Relaxed structures from a DFT study of interstitial H in amorphous In-Ga-Zn oxide (In:Ga:Zn = 1:1:2)

They can include metastable forms and reference structures, such as a clean host or a free molecule. Learned potentials proposed many of the starting structures, and made any amorphous part.

A periodic cell (Ga18HIn18O90Zn36, charge +1), relaxed in r2SCAN:
163
Lattice="12.7859 0 0 0 12.7859 0 0 0 12.7859" pbc="T T T"
O 12.259 4.564 0.04
O 5.966 6.277 0.004
O 10.999 7.564 0.062
In 4.808 10.223 0.104
Ga 12.638 8.435 0.2
Zn 11.047 11.462 0.324
O 12.648 10.278 0.404
O 2.866 5.608 0.474
O 4.899 12.293 0.514
In 11.509 2.282 0.63
Zn 8.486 3.128 0.577
O 6.828 9.689 0.682
Zn 7.205 7.672 0.757
O 9.64 10.219 0.801
O 6.638 2.632 0.92
In 10.416 5.56 0.923
O 7.966 12.612 0.954
In 0.948 5.529 1.231
O 1.478 12.726 1.169
O 11.196 0.298 1.36
O 3.005 10.287 1.392
Ga 1.266 10.931 1.374
Zn 6.342 0.717 1.474
Ga 8.064 10.878 1.476
O 10.079 3.487 1.604
In 4.459 6.488 1.599
O 8.884 7.003 1.645
O 0.744 7.635 1.57
Zn 10.025 8.565 1.68
O 0.222 2.503 2.087
Zn 4.165 11.887 2.357
O 11.827 5.617 2.461
O 6.203 7.39 2.543
O 4.738 4.677 2.584
Zn 6.277 3.561 2.827
In 1.5 1.074 2.957
Ga 11.024 0.376 3.142
O 3.248 2.194 3.138
O 1.592 4.692 3.064
O 0.93 10.342 3.126
O 5.661 0.211 3.226
Zn 7.858 6.29 3.169
O 3.195 7.255 3.205
Zn 12.337 7.299 3.189
Zn 12.467 3.88 3.291
O 7.913 4.414 3.316
O 11.079 8.725 3.303
In 2.817 9.24 3.299
O 7.895 10.439 3.295
Ga 3.296 3.971 3.403
Zn 9.572 3.507 3.51
O 4.757 10.196 3.528
O 9.607 1.436 3.637
O 2.975 12.519 3.809
O 10.802 11.448 3.924
Ga 12.117 10.077 3.973
In 6.249 8.758 4.084
O 12.54 0.763 4.164
Zn 2.067 6.167 4.345
Ga 4.352 1.197 4.4
O 5.625 2.658 4.522
O 11.097 3.912 4.633
Ga 9.162 10.815 4.555
Zn 6.431 11.787 4.635
O 8.009 7.431 4.789
O 0.3 6.671 4.934
Zn 3.733 11.244 5.127
O 3.162 4.695 5.179
Ga 8.984 1.153 5.3
Zn 11.512 5.522 5.537
O 2.83 9.614 5.472
O 8.284 12.266 5.479
O 12.57 9.637 5.72
O 6.702 10.012 5.691
O 5.106 7.467 5.798
O 5.004 12.508 5.802
Ga 12.275 1.041 5.932
O 8.142 2.64 5.947
O 3.377 1.73 5.973
Ga 6.356 3.141 6.1
Zn 9.33 8.107 6.093
O 9.696 10.027 6.139
Zn 4.505 5.623 6.217
Zn 7.024 6.556 6.189
O 10.473 1.32 6.471
Ga 3.737 8.487 6.599
O 6.329 4.894 6.676
O 10.947 7.185 6.665
In 0.34 7.87 6.65
O 0.573 2.237 6.807
In 2.519 3.389 6.822
Zn 9.552 3.428 6.874
O 0.03 12.42 6.961
H 2.155 11.428 7.086
O 10.945 4.564 7.245
O 2.333 7.449 7.174
In 11.657 10.752 7.168
Zn 8.501 11.321 7.297
Ga 6.514 9.291 7.363
O 7.713 7.84 7.548
In 4.352 0.702 7.558
O 1.046 4.736 7.596
O 5.755 2.371 7.713
O 3.807 4.86 7.934
O 4.762 9.24 7.949
O 2.568 11.797 7.884
Zn 1.189 0.724 8.192
In 12.389 3.407 8.261
O 10.222 11.548 8.397
O 7.955 0.29 8.536
In 10.017 0.837 8.532
O 7.316 10.447 8.537
O 2.778 1.928 8.579
In 10.966 6.184 8.58
O 0.278 9.974 8.68
O 9.187 2.787 8.772
In 2.169 6.009 8.752
O 0.042 7.166 8.751
Zn 5.334 4.795 9.1
O 11.878 1.514 9.165
In 7.161 2.133 9.203
O 5.103 12.431 9.225
Zn 7.786 7.307 9.404
Zn 4.512 10.467 9.421
Ga 1.641 11.019 9.394
Ga 6.921 11.894 9.687
O 11.557 4.398 9.933
O 9.398 6.195 9.859
O 6.197 6.304 9.91
Ga 12.51 8.646 9.855
O 10.737 8.977 10.12
O 1.089 12.61 10.091
Ga 3.124 2.645 10.224
Zn 10.078 10.8 10.236
O 1.892 4.045 10.432
O 3.208 6.716 10.38
O 2.85 10.116 10.36
O 7.287 3.771 10.523
In 9.546 3.904 10.577
Ga 12.289 0.544 10.697
O 4.582 3.74 10.725
O 8.362 11.516 10.91
O 6.668 1.06 11.036
O 5.742 10.683 10.969
Zn 0.172 3.881 11.224
Zn 5.087 7.189 11.194
Zn 9.829 7.68 11.305
O 7.936 8.053 11.301
O 0.688 8.254 11.348
Zn 2.606 8.391 11.291
O 11.031 12.179 11.265
Zn 4.915 0.13 11.388
O 3.374 1.339 11.481
Zn 3.239 5.08 11.527
Zn 7.231 5.52 11.541
Zn 7.503 9.88 11.555
O 0.138 1.848 11.853
O 9.636 2.124 11.939
Zn 6 2.88 11.862
Zn 8.548 0.445 11.981
O 8.923 4.915 12.339
Zn 1.821 0.877 12.381
O 4.171 8.325 12.449

A periodic cell (Ga18HIn18O90Zn36, charge +1), relaxed in HSE06:
163
Lattice="12.7859 0 0 0 12.7859 0 0 0 12.7859" pbc="T T T"
O 5.963 6.288 0.017
O 10.999 7.565 0.048
O 12.287 4.589 0.052
In 4.812 10.222 0.124
Ga 12.64 8.428 0.177
Zn 11.07 11.446 0.327
O 12.671 10.264 0.42
O 2.885 5.612 0.485
O 4.901 12.273 0.547
In 11.501 2.247 0.645
Zn 8.496 3.139 0.575
O 6.832 9.696 0.674
Zn 7.2 7.68 0.77
O 9.649 10.217 0.811
O 6.648 2.62 0.923
In 10.437 5.561 0.91
O 7.963 12.6 0.953
In 0.966 5.537 1.228
O 1.492 12.705 1.202
O 11.2 0.279 1.377
O 3.018 10.271 1.416
Ga 1.281 10.91 1.4
Zn 6.349 0.705 1.489
O 0.735 7.619 1.542
Ga 8.075 10.872 1.475
O 10.103 3.486 1.589
In 4.469 6.46 1.626
O 8.889 7.003 1.633
Zn 10.037 8.559 1.679
O 0.209 2.474 2.094
Zn 4.168 11.888 2.381
O 11.82 5.623 2.456
O 4.726 4.664 2.608
O 6.191 7.402 2.552
Zn 6.278 3.558 2.833
In 1.498 1.066 2.97
O 1.588 4.69 3.051
O 0.943 10.312 3.143
O 5.66 0.215 3.24
Ga 11.041 0.37 3.156
O 3.229 2.189 3.159
Zn 7.87 6.301 3.166
O 3.178 7.255 3.19
Zn 12.347 7.298 3.174
Zn 12.451 3.884 3.264
O 7.92 4.42 3.27
O 11.096 8.727 3.299
In 2.844 9.237 3.318
O 7.914 10.44 3.294
Ga 3.279 3.962 3.415
Zn 9.571 3.504 3.494
O 4.768 10.193 3.543
O 9.625 1.428 3.639
O 2.973 12.527 3.825
O 10.818 11.445 3.938
Ga 12.124 10.07 3.983
In 6.266 8.772 4.081
O 12.549 0.77 4.181
Zn 2.055 6.161 4.335
Ga 4.353 1.2 4.409
O 5.633 2.646 4.523
O 11.089 3.918 4.622
Ga 9.17 10.827 4.556
Zn 6.434 11.802 4.651
O 8.004 7.448 4.782
O 0.295 6.675 4.937
Zn 3.732 11.256 5.139
O 3.135 4.69 5.184
Ga 8.996 1.161 5.297
Zn 11.502 5.519 5.531
O 2.843 9.618 5.471
O 8.297 12.277 5.476
O 12.55 9.631 5.736
O 6.702 10.018 5.689
O 5.084 7.471 5.793
O 5.003 12.525 5.806
Ga 12.279 1.055 5.944
O 8.165 2.655 5.923
O 3.393 1.754 5.988
Ga 6.381 3.147 6.084
Zn 9.322 8.116 6.099
O 9.696 10.035 6.137
Zn 4.513 5.607 6.186
Zn 6.997 6.596 6.186
O 10.478 1.333 6.473
O 6.332 4.904 6.593
In 0.312 7.865 6.646
Ga 3.733 8.491 6.602
O 10.925 7.164 6.663
O 0.581 2.233 6.839
In 2.533 3.393 6.847
Zn 9.57 3.423 6.882
O 0.02 12.423 6.954
H 2.116 11.434 7.057
O 2.308 7.478 7.176
In 11.653 10.767 7.166
O 10.978 4.551 7.253
Zn 8.506 11.328 7.297
Ga 6.509 9.313 7.363
In 4.39 0.738 7.549
O 7.694 7.858 7.549
O 5.793 2.393 7.708
O 1.073 4.708 7.656
O 2.545 11.79 7.847
O 3.814 4.88 7.923
O 4.763 9.241 7.946
Zn 1.232 0.718 8.166
In 12.398 3.401 8.287
O 10.223 11.572 8.383
O 7.966 0.319 8.539
In 10.011 0.855 8.523
O 7.302 10.475 8.529
O 2.818 1.928 8.585
In 10.962 6.167 8.574
In 2.187 6.037 8.722
O 0.015 7.17 8.731
O 0.247 9.975 8.669
O 9.178 2.803 8.775
Zn 5.281 4.794 9.15
O 11.837 1.535 9.191
In 7.168 2.15 9.211
O 5.114 12.437 9.176
Zn 7.779 7.29 9.397
Zn 4.504 10.501 9.401
Ga 1.618 11.018 9.354
Ga 6.921 11.929 9.675
O 9.402 6.197 9.842
Ga 12.489 8.646 9.84
O 11.547 4.387 9.945
O 6.198 6.28 9.926
O 1.068 12.612 10.037
O 10.728 8.986 10.118
Zn 10.078 10.816 10.223
Ga 3.125 2.602 10.252
O 2.832 10.117 10.3
O 3.191 6.689 10.375
O 1.889 3.975 10.488
O 7.302 3.747 10.565
In 9.549 3.891 10.587
Ga 12.287 0.535 10.684
O 4.575 3.71 10.741
O 8.355 11.52 10.894
O 6.656 1.042 11.013
O 5.709 10.753 10.983
Zn 0.154 3.857 11.243
Zn 5.09 7.183 11.203
Zn 2.605 8.405 11.241
Zn 9.813 7.694 11.294
O 7.92 8.073 11.274
O 0.681 8.271 11.322
O 11.055 12.157 11.269
Zn 4.919 0.082 11.404
O 3.369 1.286 11.492
Zn 3.2 5.06 11.531
Zn 7.468 9.897 11.535
Zn 7.235 5.516 11.557
O 0.121 1.815 11.873
O 9.633 2.116 11.941
Zn 6 2.849 11.869
Zn 8.531 0.438 11.981
O 8.948 4.922 12.332
Zn 1.813 0.884 12.423
O 4.171 8.367 12.388

A periodic cell (Ga18HIn18O90Zn36, charge -1), relaxed in r2SCAN:
163
Lattice="12.7859 0 0 0 12.7859 0 0 0 12.7859" pbc="T T T"
O 12.305 4.589 0.02
O 5.971 6.297 0.045
O 11.029 7.57 0.05
Ga 12.673 8.423 0.159
In 4.867 10.217 0.222
Zn 11.087 11.444 0.282
O 12.676 10.256 0.421
O 2.939 5.574 0.475
O 4.833 12.295 0.54
In 11.505 2.194 0.59
Zn 8.479 3.206 0.687
O 6.878 9.649 0.691
Zn 7.26 7.643 0.784
O 9.675 10.217 0.776
In 10.476 5.569 0.947
O 6.641 2.539 0.967
O 7.93 12.571 0.99
In 1.003 5.519 1.191
O 1.509 12.684 1.224
O 11.198 0.241 1.389
Ga 1.263 10.887 1.435
Zn 6.284 0.638 1.526
O 0.787 7.612 1.515
O 3.02 10.287 1.475
Ga 8.103 10.838 1.5
O 10.177 3.461 1.615
In 4.491 6.423 1.666
O 8.928 7 1.688
Zn 10.048 8.569 1.673
O 0.269 2.491 1.996
Zn 4.008 11.877 2.413
O 11.884 5.629 2.463
O 4.723 4.594 2.616
O 6.256 7.276 2.568
Zn 6.261 3.465 2.848
In 1.419 1.048 3.003
O 7.963 4.324 3.036
O 1.603 4.668 3.026
O 3.211 2.106 3.142
O 5.51 0.099 3.219
Ga 10.925 0.328 3.157
Zn 12.459 3.851 3.209
Zn 7.902 6.203 3.196
O 3.208 7.266 3.21
Zn 12.423 7.315 3.168
O 0.914 10.293 3.162
O 11.107 8.685 3.28
O 7.96 10.304 3.279
Ga 3.267 3.886 3.408
In 2.944 9.289 3.403
O 4.939 10.082 3.409
Zn 9.599 3.462 3.512
O 9.529 1.408 3.651
O 2.775 12.436 3.91
Ga 12.071 10.07 3.966
O 10.732 11.423 3.963
O 12.418 0.859 4.149
In 6.337 8.643 4.1
Zn 2.064 6.154 4.302
Ga 4.304 1.102 4.445
O 5.642 2.488 4.46
O 11.134 3.908 4.604
Ga 9.048 10.828 4.633
Zn 5.985 11.472 4.598
O 8.062 7.349 4.82
O 0.329 6.688 4.948
O 3.103 4.659 5.156
Ga 8.91 1.167 5.332
Zn 11.564 5.51 5.534
O 2.843 9.619 5.476
O 8.246 12.284 5.543
O 12.522 9.637 5.699
O 6.789 9.965 5.688
Zn 2.929 11.55 5.668
O 5.117 7.511 5.777
O 4.795 12.412 5.778
Ga 12.172 1.119 5.927
O 8.157 2.732 5.894
O 3.304 1.714 5.962
Ga 6.329 3.092 6.023
O 6.262 4.905 5.985
Zn 4.482 5.653 6.071
Zn 9.377 8.088 6.07
O 9.662 10.015 6.184
Zn 7.014 6.563 6.295
O 10.401 1.405 6.512
Ga 3.781 8.535 6.609
O 10.974 7.172 6.672
In 0.372 7.927 6.662
O 0.565 2.237 6.797
In 2.578 3.402 6.857
Zn 9.555 3.444 6.92
O 12.701 12.441 6.857
In 11.578 10.772 7.123
O 11.005 4.551 7.24
O 2.367 7.49 7.18
Zn 8.456 11.45 7.341
Ga 6.574 9.337 7.399
O 5.766 2.189 7.545
In 4.325 0.633 7.567
O 7.703 7.831 7.604
O 2.607 11.912 7.604
O 1.103 4.713 7.652
O 3.893 4.937 7.88
Zn 1.294 0.677 7.963
O 4.824 9.244 7.96
In 12.429 3.39 8.295
H 6.852 4.254 8.443
O 10.19 11.611 8.403
O 0.281 9.922 8.5
O 7.932 0.441 8.567
In 9.985 0.903 8.603
O 2.825 1.981 8.575
In 11.004 6.165 8.588
O 7.289 10.555 8.572
In 2.235 6.04 8.731
O 0.071 7.164 8.747
O 9.207 2.88 8.826
Ga 1.733 11.02 9.002
In 7.111 2.381 9.149
Zn 5.429 4.801 9.061
O 11.831 1.563 9.217
O 5.08 12.423 9.272
Zn 7.796 7.276 9.47
Zn 4.583 10.469 9.456
Ga 6.933 12.069 9.739
Ga 12.548 8.693 9.799
O 1.115 12.56 9.811
O 9.442 6.206 9.879
O 11.594 4.404 9.961
O 6.21 6.312 10.027
O 10.778 9.017 10.102
O 2.81 10.057 10.08
Ga 3.156 2.633 10.238
Zn 10.094 10.836 10.232
O 3.233 6.721 10.385
O 1.944 4.035 10.478
Ga 12.423 0.481 10.602
O 4.644 3.708 10.713
In 9.607 3.891 10.677
O 7.425 3.616 10.876
O 8.393 11.572 10.925
O 6.655 0.998 10.989
O 5.728 10.715 11.053
Zn 0.217 3.848 11.234
Zn 5.108 7.244 11.247
Zn 2.63 8.459 11.181
O 11.17 12.133 11.237
Zn 9.87 7.708 11.288
O 7.987 8.112 11.304
O 0.711 8.299 11.301
Zn 4.875 0.064 11.398
O 3.373 1.343 11.522
Zn 3.317 5.084 11.509
Zn 7.508 9.927 11.536
Zn 7.198 5.427 11.618
O 0.195 1.783 11.83
Zn 5.974 2.758 11.924
Zn 8.49 0.495 12.034
O 9.691 2.092 12.013
O 8.982 4.963 12.405
O 4.142 8.405 12.401
Zn 1.862 0.95 12.519

A periodic cell (Ga18HIn18O90Zn36, charge -1), relaxed in HSE06:
163
Lattice="12.7859 0 0 0 12.7859 0 0 0 12.7859" pbc="T T T"
O 5.987 6.288 0.04
O 11.036 7.615 0.036
Ga 12.686 8.446 0.142
In 4.885 10.228 0.247
Zn 11.093 11.406 0.279
O 12.714 10.274 0.428
O 2.99 5.594 0.486
O 4.82 12.297 0.494
In 11.419 2.081 0.587
O 6.881 9.655 0.695
Zn 7.276 7.642 0.769
O 9.669 10.207 0.777
Zn 8.338 3.5 0.944
In 10.554 5.595 0.875
O 6.599 2.544 0.991
O 7.919 12.564 0.999
In 1.06 5.598 1.191
O 1.665 12.683 1.284
O 11.231 0.169 1.44
Zn 6.268 0.616 1.524
O 0.791 7.655 1.51
O 3.034 10.308 1.5
Ga 8.112 10.834 1.509
Ga 1.267 10.886 1.476
O 10.205 3.464 1.565
In 4.531 6.395 1.689
O 8.956 6.981 1.659
Zn 10.056 8.565 1.684
O 0.207 2.464 1.96
Zn 3.793 12.098 2.251
O 11.878 5.665 2.446
O 6.29 7.235 2.565
O 4.71 4.596 2.679
Zn 6.206 3.42 2.885
O 7.964 4.278 2.892
In 1.37 1.095 3.025
O 1.586 4.678 3.003
Zn 12.424 3.882 3.131
O 5.383 0.078 3.163
Ga 10.929 0.3 3.2
O 3.171 2.125 3.161
Zn 7.942 6.184 3.158
O 3.201 7.261 3.182
Zn 12.424 7.331 3.166
O 0.92 10.296 3.189
O 11.12 8.702 3.282
O 8.009 10.282 3.276
Ga 3.228 3.898 3.424
In 3.012 9.288 3.387
O 5.007 9.967 3.382
Zn 9.624 3.43 3.485
O 9.535 1.395 3.653
O 2.709 12.486 3.935
Ga 12.08 10.071 3.993
O 10.741 11.418 4.021
In 6.396 8.598 4.099
O 12.4 0.895 4.176
Zn 2.054 6.165 4.294
Ga 4.271 1.089 4.452
O 5.667 2.424 4.476
Zn 5.829 11.396 4.522
O 11.124 3.932 4.57
Ga 9.032 10.825 4.666
O 8.079 7.292 4.816
O 0.322 6.689 4.951
O 3.061 4.661 5.168
Ga 8.93 1.177 5.344
O 2.891 9.628 5.442
Zn 11.544 5.507 5.532
O 8.294 12.298 5.573
O 12.519 9.625 5.725
O 6.803 9.963 5.66
Zn 2.875 11.558 5.666
O 5.112 7.483 5.771
O 4.762 12.405 5.759
O 8.181 2.757 5.86
Ga 12.176 1.134 5.958
O 3.33 1.746 5.983
Ga 6.344 3.059 6.033
O 6.262 4.871 5.975
Zn 4.486 5.621 6.051
Zn 9.363 8.079 6.104
O 9.667 10 6.201
Zn 6.995 6.546 6.285
O 10.408 1.427 6.531
Ga 3.788 8.532 6.588
O 10.959 7.137 6.68
In 0.338 7.904 6.664
O 0.569 2.246 6.828
O 12.705 12.441 6.848
In 2.582 3.406 6.889
Zn 9.553 3.439 6.955
In 11.582 10.782 7.126
O 2.349 7.519 7.168
O 11.027 4.534 7.255
Ga 6.582 9.348 7.371
Zn 8.467 11.465 7.359
O 5.805 2.145 7.544
In 4.334 0.627 7.554
O 7.692 7.828 7.581
O 2.599 11.924 7.603
O 1.125 4.695 7.727
O 3.896 4.947 7.874
O 4.835 9.242 7.931
Zn 1.305 0.687 7.975
In 12.433 3.389 8.327
H 6.836 4.215 8.446
O 10.207 11.635 8.396
O 0.27 9.943 8.51
O 7.949 0.438 8.599
In 9.986 0.915 8.616
O 2.856 1.983 8.583
In 11.002 6.137 8.604
O 7.287 10.552 8.559
In 2.263 6.076 8.703
O 0.046 7.172 8.737
O 9.193 2.873 8.839
Ga 1.724 11.033 9
Zn 5.415 4.791 9.085
O 11.835 1.554 9.215
In 7.109 2.364 9.166
O 5.092 12.419 9.247
Zn 4.594 10.465 9.436
Zn 7.801 7.286 9.455
Ga 6.935 12.053 9.742
Ga 12.538 8.704 9.788
O 1.114 12.571 9.811
O 9.45 6.248 9.875
O 11.56 4.363 9.988
O 6.212 6.32 10.013
O 2.818 10.063 10.041
O 10.778 9.036 10.091
Zn 10.097 10.855 10.221
Ga 3.159 2.617 10.255
O 3.217 6.712 10.384
O 1.934 3.978 10.544
Ga 12.415 0.476 10.603
O 4.642 3.699 10.721
In 9.607 3.787 10.739
O 7.436 3.608 10.883
O 8.393 11.57 10.926
O 6.644 1.005 10.986
O 5.731 10.734 11.044
Zn 2.638 8.48 11.154
O 11.224 12.079 11.243
Zn 0.192 3.829 11.273
Zn 5.111 7.237 11.259
Zn 9.869 7.738 11.269
O 7.977 8.117 11.305
O 0.715 8.334 11.285
Zn 4.857 0.052 11.356
O 3.36 1.325 11.528
Zn 3.288 5.072 11.51
Zn 7.498 9.933 11.541
Zn 7.226 5.449 11.567
O 0.167 1.757 11.862
O 9.812 1.97 11.89
Zn 5.989 2.755 11.932
Zn 8.466 0.511 12.041
O 8.996 4.956 12.412
O 4.156 8.454 12.36
Zn 1.839 0.978 12.54
O 12.385 4.77 12.769

A periodic cell (Ga18HIn18O90Zn36, charge -1), relaxed in r2SCAN:
163
Lattice="12.7859 0 0 0 12.7859 0 0 0 12.7859" pbc="T T T"
O 12.229 4.523 0.073
O 11.033 7.525 0.088
O 3.88 8.166 0.054
Ga 12.666 8.404 0.215
In 4.801 10.029 0.244
O 12.717 10.259 0.441
Zn 11.134 11.441 0.371
O 4.979 12.126 0.414
In 11.505 2.33 0.642
Zn 8.495 3.13 0.602
O 2.835 5.413 0.572
O 6.866 9.594 0.639
O 9.736 10.171 0.742
Zn 7.23 7.587 0.785
O 8.025 12.554 0.866
O 6.656 2.607 0.996
In 10.408 5.546 0.966
In 0.925 5.455 1.29
Ga 8.116 10.789 1.338
O 1.465 12.716 1.289
O 11.194 0.317 1.363
Zn 6.393 0.627 1.463
Ga 1.28 10.912 1.486
In 4.373 6.534 1.598
O 0.754 7.572 1.569
O 3.053 10.392 1.558
O 10.063 3.513 1.692
O 8.908 6.971 1.7
Zn 10.023 8.551 1.72
O 0.258 2.535 2.07
O 11.828 5.601 2.511
Zn 4.135 11.867 2.465
O 4.703 4.699 2.622
O 6.216 7.304 2.553
Zn 6.217 3.527 2.846
Ga 10.967 0.394 3.144
In 1.458 1.081 3.059
O 8.065 10.134 3.123
O 5.557 0.21 3.194
O 3.205 2.181 3.236
O 1.565 4.691 3.165
Zn 7.852 6.224 3.189
Zn 12.393 7.293 3.208
O 0.951 10.305 3.207
Zn 12.421 3.847 3.331
O 3.183 7.318 3.279
O 11.11 8.7 3.313
O 7.845 4.37 3.391
O 4.982 10.18 3.45
Ga 3.28 3.971 3.459
In 2.981 9.339 3.464
Zn 9.505 3.467 3.569
O 9.552 1.427 3.661
O 10.807 11.441 3.864
In 6.425 8.738 4.011
Ga 12.112 10.069 3.998
O 2.87 12.494 3.993
O 12.453 0.865 4.177
Zn 2.091 6.194 4.4
Ga 9.149 10.778 4.426
Ga 4.298 1.158 4.507
O 5.571 2.614 4.556
O 11.049 3.912 4.68
Zn 6.112 11.608 4.674
O 8.068 7.38 4.806
O 0.314 6.697 4.988
O 3.164 4.691 5.242
O 8.143 12.193 5.163
Ga 8.85 1.071 5.308
O 2.875 9.666 5.533
Zn 11.575 5.529 5.559
O 12.515 9.652 5.745
O 6.776 9.949 5.693
Zn 3.039 11.584 5.771
O 8.128 2.65 5.886
O 5.129 7.454 5.854
O 4.888 12.484 5.886
Ga 12.174 1.039 5.965
O 3.343 1.7 6.089
Ga 6.348 3.126 6.099
Zn 9.357 8.118 6.121
O 9.681 10.06 6.068
Zn 7.034 6.53 6.183
Zn 4.505 5.632 6.268
O 10.375 1.275 6.461
Ga 3.767 8.5 6.622
Zn 9.653 3.385 6.73
O 6.32 4.873 6.654
O 10.973 7.214 6.716
In 0.367 7.942 6.696
O 0.55 2.178 6.851
In 2.541 3.386 6.903
O 0.014 12.377 6.859
Zn 8.39 11.285 7.07
O 11.018 4.55 7.228
O 2.353 7.445 7.18
In 11.595 10.777 7.197
Ga 6.523 9.238 7.372
O 7.746 7.803 7.553
In 4.388 0.646 7.719
O 5.714 2.363 7.738
O 1.051 4.674 7.677
O 2.718 11.924 7.781
O 7.824 0.258 7.854
Zn 1.312 0.65 8.027
O 3.793 4.891 7.988
O 4.782 9.263 7.952
In 12.365 3.333 8.307
O 7.335 10.429 8.498
O 10.167 11.533 8.451
In 9.774 0.832 8.579
In 11.023 6.143 8.578
O 0.337 9.888 8.553
O 2.833 1.956 8.675
O 9.157 2.95 8.661
In 2.14 6.031 8.797
O 0.095 7.133 8.784
In 7.211 2.273 9.113
Ga 1.737 11.027 9.141
O 11.635 1.532 9.194
Zn 5.219 4.885 9.238
Zn 7.828 7.191 9.385
Zn 4.621 10.389 9.539
Ga 7.259 12.038 9.494
O 5.331 12.327 9.577
O 9.446 6.137 9.835
Ga 12.581 8.659 9.842
O 0.922 12.528 9.848
O 6.195 6.325 9.932
O 11.565 4.391 9.953
O 10.803 8.94 10.127
O 8.181 0.813 10.249
Ga 3.059 2.708 10.322
O 2.816 10.129 10.276
Zn 10.032 10.716 10.253
O 3.241 6.797 10.394
O 1.865 4.139 10.476
Ga 12.22 0.507 10.606
O 7.269 3.724 10.634
In 9.55 3.883 10.594
O 4.514 3.81 10.82
O 8.254 11.18 10.911
O 5.462 9.454 11.021
Zn 0.155 3.883 11.244
Zn 5.129 7.456 11.209
Zn 9.914 7.616 11.3
Zn 2.635 8.464 11.336
O 10.898 12.217 11.32
H 6.019 1.387 11.367
O 8.022 7.809 11.372
O 0.71 8.264 11.36
Zn 7.369 9.605 11.403
Zn 4.81 0.266 11.499
O 3.19 1.361 11.554
Zn 3.236 5.22 11.571
Zn 7.239 5.595 11.56
O 0.087 1.799 11.8
Zn 8.954 0.333 11.986
Zn 5.926 2.951 11.952
O 9.786 2.226 12.055
O 8.917 4.917 12.362
Zn 1.684 0.945 12.536
O 5.897 6.333 12.753
